Relaxed point defects in CuBC4N4 (P-43m)

Each is one defect in a periodic cell, named by the atoms that it adds and removes. Nearby atoms may have rearranged, and its site needn't be the most stable one. Unless it was free, the lattice is the bulk crystal's, which may come from another functional.

One interstitial Fe atom (B8C32Cu8FeN32, charge +1, atomic moments summing to 2.9 μB), loosely relaxed in r2SCAN:
81
Lattice="10.7706 0 0 0 10.7706 0 0 0 10.7706" pbc="T T T"
Cu 0.043 0.044 0.005
Cu 5.161 9.592 0.215
N 9.703 4.235 0.919
Fe 4.29 0.944 1.081
N 1.142 1.161 1.091
N 4.267 4.386 1.103
N 1.092 6.371 1.084
N 6.531 6.564 1.063
N 9.712 9.68 1.12
N 6.087 1.531 1.508
N 3.853 9.884 1.512
C 1.822 1.846 1.741
C 9.068 3.604 1.65
C 3.6 3.718 1.777
C 1.707 6.995 1.839
C 7.201 7.209 1.755
C 9.041 9.015 1.79
C 7.067 1.983 1.928
C 3.357 8.939 2.014
B 2.7 2.781 2.682
B 8.212 2.779 2.668
B 8.114 8.104 2.691
B 2.543 7.872 2.835
C 9.117 1.821 3.516
C 3.633 1.843 3.564
C 1.771 3.639 3.615
C 7.418 3.742 3.627
C 9.002 7.179 3.608
C 7.186 9.025 3.589
C 3.546 7.001 3.671
C 1.61 8.731 3.763
N 9.778 1.132 4.168
N 4.278 1.155 4.244
N 6.501 9.701 4.235
N 1.094 4.286 4.297
N 6.718 4.387 4.284
N 4.303 6.377 4.283
N 9.659 6.497 4.274
N 0.988 9.489 4.379
Cu 0.02 0.041 5.341
Cu 5.377 0.038 5.335
Cu 5.516 5.384 5.369
Cu 10.759 5.39 5.394
N 1.193 1.134 6.36
N 4.453 4.233 6.446
N 6.56 6.564 6.431
N 4.262 9.682 6.444
N 6.483 1.123 6.488
N 9.656 4.262 6.482
N 1.096 6.508 6.487
N 9.625 9.866 6.516
C 1.846 1.821 7.023
C 3.718 3.603 7.078
C 1.762 7.189 7.145
C 7.263 7.223 7.069
C 3.589 9.017 7.113
C 7.154 1.785 7.161
C 8.986 3.598 7.154
C 8.99 9.142 7.155
B 2.695 2.777 7.93
B 2.683 8.108 8.037
B 8.153 8.125 7.996
B 8.073 2.694 8.073
C 1.739 3.74 8.728
C 3.613 7.207 8.949
C 9.081 7.23 8.89
C 8.99 1.786 8.989
C 7.167 3.622 8.983
C 7.164 8.861 8.978
C 1.792 9.028 8.969
C 3.43 1.978 9.076
N 1.085 4.384 9.433
N 6.504 4.303 9.645
N 4.301 6.562 9.622
N 9.719 6.572 9.595
N 9.665 1.125 9.66
N 6.396 9.257 9.744
N 1.151 9.704 9.66
N 3.849 1.526 10.056
Cu 0.01 5.388 10.633
Cu 5.401 5.443 10.741
